Relaxed structures: Fm-3m KBr(100) on I4/mmm CaO2(001)

5 cells of KBr(100) on 10 of CaO2(001), with [031] along [130]; the film is strained by +0.0% and +0.0% in the plane and +0.3% along its normal. The learned potential PET-MAD placed the film on the substrate, for up to three pairs of terminations. DFT then relaxed up to 6 Å on each side of the interface, with the rest of the substrate held and the rest of the film rigid, and the same atoms of each slab alone.

The interface (30 Br, 60 Ca, 30 K and 120 O atoms), relaxed in r2SCAN+rVV10:
240
Lattice="3.2731 9.8194 0 -9.8194 3.2731 0 0 0 50.4" pbc="T T F"
O -6.549 3.264 6.544
O -3.276 3.264 6.544
O -0.002 3.264 6.544
O -6.549 6.537 6.544
O -3.276 6.537 6.544
O -0.002 6.537 6.544
O -6.549 9.81 6.544
O -3.276 9.81 6.544
O -0.003 9.81 6.544
O 3.271 9.81 6.544
Ca -1.639 1.629 7.366
Ca -8.185 4.902 7.366
Ca -4.912 4.902 7.366
Ca -1.639 4.902 7.366
Ca 1.634 4.902 7.366
Ca -4.912 8.175 7.366
Ca -1.639 8.175 7.366
Ca 1.634 8.175 7.366
Ca -4.912 11.449 7.366
Ca -1.639 11.449 7.366
O -6.546 3.267 8.053
O -3.273 3.267 8.053
O 0 3.267 8.053
O -6.546 6.54 8.053
O -3.273 6.54 8.053
O 0 6.54 8.053
O -6.546 9.813 8.053
O -3.273 9.813 8.053
O 0 9.813 8.053
O -6.546 13.086 8.053
O -4.924 1.641 9.906
O -1.651 1.641 9.906
O -8.197 4.914 9.906
O -4.924 4.914 9.906
O -1.651 4.914 9.906
O 1.622 4.914 9.906
O -4.924 8.188 9.906
O -1.651 8.188 9.906
O 1.622 8.188 9.906
O -4.924 11.461 9.906
Ca -6.556 3.274 10.668
Ca -3.283 3.274 10.668
Ca -0.01 3.274 10.668
Ca -6.556 6.547 10.668
Ca -3.283 6.547 10.668
Ca -0.01 6.547 10.668
Ca -6.556 9.82 10.668
Ca -3.283 9.82 10.668
Ca -0.01 9.82 10.668
Ca 3.264 9.82 10.668
O -4.91 1.637 11.403
O -1.637 1.637 11.403
O -8.183 4.91 11.403
O -4.91 4.91 11.403
O -1.637 4.91 11.403
O 1.637 4.91 11.403
O -4.91 8.183 11.403
O -1.637 8.183 11.403
O 1.637 8.183 11.403
O -4.91 11.456 11.403
O 0 0 13.217
O -6.546 3.273 13.217
O -3.273 3.273 13.217
O 0 3.273 13.217
O -6.546 6.546 13.217
O -3.273 6.546 13.217
O 0 6.546 13.217
O -6.546 9.819 13.217
O -3.273 9.819 13.217
O 0 9.819 13.217
Ca -4.91 1.637 13.969
Ca -1.637 1.637 13.969
Ca -8.183 4.91 13.969
Ca -4.91 4.91 13.969
Ca -1.637 4.91 13.969
Ca 1.637 4.91 13.969
Ca -4.91 8.183 13.969
Ca -1.637 8.183 13.969
Ca 1.637 8.183 13.969
Ca -4.91 11.456 13.969
O 0 0 14.72
O -6.546 3.273 14.72
O -3.273 3.273 14.72
O 0 3.273 14.72
O -6.546 6.546 14.72
O -3.273 6.546 14.72
O 0 6.546 14.72
O -6.546 9.819 14.72
O -3.273 9.819 14.72
O 0 9.819 14.72
O -4.91 1.637 16.534
O -1.637 1.637 16.534
O -8.183 4.91 16.534
O -4.91 4.91 16.534
O -1.637 4.91 16.534
O 1.637 4.91 16.534
O -4.91 8.183 16.534
O -1.637 8.183 16.534
O 1.637 8.183 16.534
O -4.91 11.456 16.534
Ca 0 0 17.286
Ca -6.546 3.273 17.286
Ca -3.273 3.273 17.286
Ca 0 3.273 17.286
Ca -6.546 6.546 17.286
Ca -3.273 6.546 17.286
Ca 0 6.546 17.286
Ca -6.546 9.819 17.286
Ca -3.273 9.819 17.286
Ca 0 9.819 17.286
O -4.91 1.637 18.037
O -1.637 1.637 18.037
O -8.183 4.91 18.037
O -4.91 4.91 18.037
O -1.637 4.91 18.037
O 1.637 4.91 18.037
O -4.91 8.183 18.037
O -1.637 8.183 18.037
O 1.637 8.183 18.037
O -4.91 11.456 18.037
O 0 0 19.851
O -6.546 3.273 19.851
O -3.273 3.273 19.851
O 0 3.273 19.851
O -6.546 6.546 19.851
O -3.273 6.546 19.851
O 0 6.546 19.851
O -6.546 9.819 19.851
O -3.273 9.819 19.851
O 0 9.819 19.851
Ca -1.642 1.62 20.592
Ca -8.168 4.898 20.589
Ca -4.893 4.909 20.601
Ca -1.642 4.917 20.601
Ca -8.171 8.177 20.603
Ca -4.883 8.167 20.607
Ca -1.65 8.168 20.614
Ca 1.634 8.16 20.6
Ca -4.889 11.418 20.609
Ca -1.639 11.424 20.6
O -6.505 3.231 21.339
O -3.281 3.254 21.34
O 0.002 3.273 21.33
O -6.503 6.531 21.344
O -0.005 6.53 21.347
O -6.518 9.772 21.346
O -0.015 9.774 21.345
O -6.522 13.022 21.329
O -3.261 6.529 21.351
O -3.261 9.784 21.351
O -8.173 4.888 23.045
O -1.641 1.657 23.053
O -8.145 8.171 23.149
O -4.873 4.923 23.245
O -1.614 4.953 23.225
O 1.594 8.195 23.155
O -4.936 11.418 23.213
O -1.667 11.442 23.251
O -4.861 8.167 23.397
O -1.685 8.2 23.407
Ca -0.017 0.01 23.695
Ca 0.02 3.258 23.699
Ca -6.569 3.266 23.785
Ca -3.252 3.271 23.794
Ca -6.549 6.513 23.884
Ca 0.02 6.548 23.927
Ca -6.56 9.811 23.903
Ca 0.006 9.845 23.908
Ca -3.257 6.512 24.314
Ca -3.289 9.838 24.314
O -1.601 1.631 24.559
O -8.209 4.897 24.551
O -4.945 4.838 24.747
O -1.589 4.822 24.725
O 1.614 4.875 24.654
O 1.677 8.199 24.66
O -4.947 11.519 24.715
O -4.868 1.68 24.755
O -4.981 8.157 24.897
O -1.559 8.181 24.906
K -4.942 3.261 27.335
K -0.394 3.924 27.368
Br -3.033 5.959 27.412
Br -3.575 10.382 27.41
K -6.225 12.408 27.362
Br -2.343 1.27 27.492
Br -7.549 5.243 27.496
Br 1.596 6.53 27.475
K -5.648 7.864 27.511
K -0.968 8.475 27.527
K -2.318 1.291 30.719
Br -4.944 3.258 30.666
Br -0.375 3.925 30.675
K -7.57 5.224 30.718
K -2.994 5.872 30.711
K 1.602 6.53 30.727
Br -5.593 7.851 30.739
Br -1.024 8.486 30.747
K -3.622 10.464 30.71
Br -6.242 12.409 30.673
Br -2.327 1.294 33.982
K -4.946 3.258 33.982
K -0.363 3.913 33.982
Br -7.564 5.222 33.982
Br -2.982 5.876 33.982
Br 1.601 6.531 33.982
K -5.6 7.84 33.982
K -1.018 8.495 33.982
Br -3.636 10.459 33.982
K -6.255 12.423 33.982
K -2.327 1.294 37.263
Br -4.946 3.258 37.263
Br -0.363 3.913 37.263
K -7.564 5.222 37.263
K -2.982 5.876 37.263
K 1.601 6.531 37.263
Br -5.6 7.84 37.263
Br -1.018 8.495 37.263
K -3.636 10.459 37.263
Br -6.255 12.423 37.263
Br -2.332 1.292 40.539
K -4.934 3.265 40.549
K -0.352 3.92 40.549
Br -7.569 5.219 40.539
Br -2.986 5.874 40.539
Br 1.596 6.529 40.539
K -5.589 7.847 40.549
K -1.006 8.502 40.549
Br -3.641 10.456 40.539
K -6.243 12.43 40.549
K -2.326 1.292 43.809
Br -4.946 3.254 43.825
Br -0.364 3.908 43.825
K -7.563 5.22 43.809
K -2.981 5.874 43.809
K 1.601 6.529 43.809
Br -5.601 7.836 43.825
Br -1.018 8.491 43.825
K -3.636 10.457 43.809
Br -6.255 12.418 43.825

The strained slab of Fm-3m KBr(100) alone (30 Br and 30 K atoms), relaxed in r2SCAN+rVV10:
60
Lattice="3.2731 9.8194 0 -9.8194 3.2731 0 0 0 30.24" pbc="T T F"
Br -2.338 1.3 6.923
K -4.956 3.259 6.948
Br -7.574 5.225 6.923
Br -2.993 5.88 6.919
Br 1.59 6.533 6.925
K -5.612 7.842 6.945
K -1.027 8.497 6.943
Br -3.65 10.462 6.92
K -0.373 3.917 6.951
K -6.271 12.423 6.962
K -2.326 1.296 10.196
Br -4.948 3.255 10.211
Br -0.364 3.914 10.21
K -7.562 5.221 10.196
K -2.98 5.877 10.195
K 1.603 6.532 10.195
Br -5.6 7.84 10.208
Br -1.02 8.492 10.207
K -3.638 10.455 10.195
Br -6.254 12.424 10.21
Br -2.329 1.295 13.478
K -4.947 3.259 13.478
K -0.365 3.913 13.478
Br -7.566 5.223 13.478
Br -2.983 5.877 13.478
Br 1.599 6.532 13.478
K -5.602 7.841 13.478
K -1.019 8.496 13.478
Br -3.638 10.46 13.478
K -6.256 12.424 13.478
K -2.329 1.295 16.759
Br -4.947 3.259 16.759
Br -0.365 3.913 16.759
K -7.566 5.223 16.759
K -2.983 5.877 16.759
K 1.599 6.532 16.759
Br -5.602 7.841 16.759
Br -1.019 8.496 16.759
K -3.638 10.46 16.759
Br -6.256 12.424 16.759
Br -2.333 1.293 20.035
K -4.936 3.266 20.045
K -0.353 3.92 20.045
Br -7.57 5.22 20.035
Br -2.988 5.875 20.035
Br 1.594 6.53 20.035
K -5.59 7.848 20.045
K -1.008 8.503 20.045
Br -3.642 10.457 20.035
K -6.245 12.431 20.045
K -2.328 1.293 23.305
Br -4.947 3.255 23.321
Br -0.365 3.909 23.321
K -7.565 5.221 23.305
K -2.982 5.875 23.305
K 1.6 6.53 23.305
Br -5.602 7.837 23.321
Br -1.02 8.492 23.321
K -3.637 10.458 23.305
Br -6.257 12.419 23.321
